Relaxed point defects in Ba4TiHfPt2O12 (R-3m)

Each is one defect in a periodic cell, named by the atoms that it adds and removes. Nearby atoms may have rearranged, and its site needn't be the most stable one. Unless it was free, the lattice is the bulk crystal's, which may come from another functional.

K in place of one Ba atom (Ba11Hf3KO36Pt6Ti3, charge +1), loosely relaxed in r2SCAN+rVV10:
60
Lattice="-8.5646 -4.9448 0 -8.5646 4.9448 0 -2.8549 -1.6483 -9.3325" pbc="T T T"
Ti -14.269 -1.556 -9.317
Ti -11.334 -6.494 -9.184
Ti -8.637 -1.551 -9.174
O -14.274 -3.25 -8.195
Ba -11.448 -3.259 -8.211
O -8.56 -3.235 -8.225
O -18.529 -0.812 -8.23
O -15.681 -0.834 -8.219
O -12.871 -0.839 -8.22
O -10.005 -0.814 -8.222
O -7.196 -0.791 -8.193
O -4.195 -0.786 -8.19
O -11.433 1.7 -8.24
Ba -8.529 1.678 -8.224
K -14.285 1.574 -7.995
Pt -11.444 0.018 -7.052
Pt -8.54 -4.918 -7.046
Pt -5.699 -0.007 -7.049
O -12.862 -4.132 -5.871
O -9.972 -4.124 -5.881
Ba -14.268 -1.653 -5.894
O -17.119 -1.632 -5.9
O -11.41 -1.635 -5.888
O -9.996 0.795 -5.913
O -7.105 0.794 -5.88
Ba -11.44 3.272 -5.878
Ba -8.542 -1.665 -5.843
O -5.708 -1.626 -5.846
O -15.762 0.788 -5.821
O -12.816 0.772 -5.847
Hf -11.415 -3.31 -4.683
Hf -14.28 1.624 -4.718
Hf -8.553 1.622 -4.717
O -12.799 2.406 -3.585
O -10.029 2.404 -3.591
O -12.87 -2.479 -3.482
O -9.967 -2.472 -3.473
O -7.128 -2.497 -3.482
O -2.848 -0.059 -3.524
Ba -17.122 -0.007 -3.495
O -14.303 -0.04 -3.483
Ba -11.421 -0.05 -3.483
O -8.532 -0.041 -3.494
Ba -5.708 -0.001 -3.496
O -7.141 2.455 -3.498
Pt -11.415 3.197 -2.423
Pt -14.304 -1.667 -2.309
Pt -8.53 -1.665 -2.302
O -8.586 -3.384 -1.158
O -15.837 -0.836 -1.174
O -6.99 -0.839 -1.178
Ba -14.25 1.626 -1.17
O -11.416 1.563 -1.231
Ba -8.573 1.623 -1.164
O -5.683 1.559 -1.156
Ba -11.419 -3.102 -1.133
O -12.865 -0.795 -1.147
O -9.972 -0.787 -1.142
O -3.638 -0.724 -0.923
O -2.121 -0.723 -0.894

K in place of one Ba atom (Ba27Hf7KO84Pt14Ti7, charge -1), relaxed in r2SCAN+rVV10:
140
Lattice="-2.8549 -8.2413 9.3325 -8.5646 -1.6483 -9.3325 5.7098 -6.5931 -9.3325" pbc="T T T"
Ti -2.855 -8.245 -18.596
K -2.856 -8.243 -15.195
Ba -2.856 -11.52 -12.794
O -4.279 -9.063 -12.772
O -1.434 -9.064 -12.774
Ba -5.694 -6.602 -12.794
O -2.856 -6.599 -12.772
Ba -0.016 -6.604 -12.794
Pt -2.856 -8.242 -11.624
O -4.257 -12.346 -10.466
Ba -5.713 -9.893 -10.461
O -2.855 -9.924 -10.46
Ba 0.001 -9.892 -10.461
O -4.31 -7.402 -10.458
O -1.4 -7.403 -10.46
O 1.399 -7.405 -10.465
O -5.707 -4.978 -10.466
Ba -2.856 -4.944 -10.461
Ti -2.858 -11.541 -9.329
Ti -5.71 -6.592 -9.329
Ti 0.002 -6.596 -9.329
O -4.294 -15.667 -8.21
Ba -5.71 -13.212 -8.187
O -2.855 -13.156 -8.193
O -7.166 -10.732 -8.188
O -4.257 -10.732 -8.19
O -1.456 -10.732 -8.19
O 1.454 -10.731 -8.189
O -5.713 -8.21 -8.189
Ba -2.855 -8.243 -8.2
O 0 -8.212 -8.189
Ba 2.873 -8.231 -8.187
O -7.111 -5.786 -8.195
O -4.31 -5.784 -8.189
O -1.4 -5.786 -8.19
O 1.398 -5.786 -8.193
O 4.293 -5.776 -8.211
O -8.567 -3.281 -8.208
Ba -5.729 -3.288 -8.187
O -2.856 -3.265 -8.188
Pt -2.859 -14.839 -7.028
Pt -5.711 -9.894 -7.029
Pt 0.002 -9.89 -7.029
Pt -8.566 -4.942 -7.028
Pt -2.857 -4.945 -7.029
Pt 2.858 -4.948 -7.028
O -7.17 -14 -5.854
O -4.248 -14.001 -5.853
O -1.441 -14.02 -5.854
Ba -2.863 -11.542 -5.871
O 0 -11.523 -5.852
O -7.123 -9.076 -5.85
O -4.297 -9.078 -5.851
O -1.411 -9.075 -5.85
O 4.288 -9.102 -5.853
O -8.565 -6.579 -5.856
Ba -5.71 -6.587 -5.871
O -2.857 -6.577 -5.851
Ba 0.005 -6.6 -5.87
O 2.828 -6.571 -5.854
O -7.145 -4.159 -5.854
O -1.442 -4.13 -5.851
O 1.44 -4.13 -5.853
O -5.683 -1.629 -5.855
O -5.709 -11.525 -5.849
O 1.413 -9.074 -5.848
O -4.27 -4.131 -5.847
Hf -5.709 -13.232 -4.677
Hf -0.001 -13.189 -4.66
Hf -8.567 -8.241 -4.661
Hf -2.856 -8.243 -4.662
Hf 2.892 -8.218 -4.676
Hf -5.75 -3.277 -4.677
Hf 0.001 -3.297 -4.66
O -0.004 -14.854 -3.472
O -7.148 -12.355 -3.478
O -4.269 -12.355 -3.474
O -1.444 -12.354 -3.476
O 1.442 -12.353 -3.473
O -8.566 -9.908 -3.472
Ba -5.712 -9.908 -3.456
O -2.855 -9.907 -3.471
Ba 0.015 -9.883 -3.456
O 2.852 -9.901 -3.476
O -10.008 -7.406 -3.475
O -7.123 -7.41 -3.476
O -4.299 -7.411 -3.472
O -1.416 -7.408 -3.471
O 1.411 -7.409 -3.475
O -5.711 -4.962 -3.473
O -0.002 -4.963 -3.474
Ba -2.87 -4.936 -3.456
O -4.273 -2.469 -3.477
O -1.445 -2.465 -3.473
O 1.443 -2.466 -3.473
Pt -8.563 -11.542 -2.293
Pt -2.853 -11.541 -2.296
Pt 2.855 -11.535 -2.294
Pt -5.714 -6.595 -2.296
Pt 0 -6.591 -2.296
Pt -2.86 -1.651 -2.293
O -2.854 -13.219 -1.135
Ba 0.009 -13.195 -1.126
O 2.854 -13.215 -1.135
O -10.017 -10.703 -1.132
O -7.109 -10.701 -1.132
O -4.308 -10.7 -1.132
O -1.4 -10.696 -1.133
O 1.4 -10.697 -1.132
O -5.708 -8.277 -1.133
O -0.001 -8.272 -1.133
Ba -8.577 -8.247 -1.126
Ba -2.856 -8.243 -1.123
O -7.165 -5.755 -1.134
O -4.257 -5.757 -1.133
O -1.458 -5.755 -1.132
O 1.454 -5.754 -1.134
O -2.857 -3.33 -1.133
Ba 0 -3.287 -1.126
O -1.404 -0.813 -1.133
Ti -5.714 -9.892 0.005
Ti 0.002 -9.894 0.006
Ti -2.855 -4.943 0.006
Ba -2.854 -11.541 1.131
O -0.003 -11.506 1.14
O -7.108 -9.083 1.139
O -4.308 -9.083 1.141
O -1.402 -9.081 1.141
Ba -5.713 -6.595 1.131
O -2.857 -6.564 1.142
Ba 0.001 -6.593 1.131
O -1.457 -4.139 1.139
Pt -2.856 -8.243 2.307
Ba -5.715 -9.897 3.465
O -2.853 -9.875 3.481
Ba 0.007 -9.892 3.464
O -4.269 -7.43 3.483
O -1.444 -7.424 3.482
Ba -2.859 -4.938 3.464
Ba -2.855 -8.242 5.91
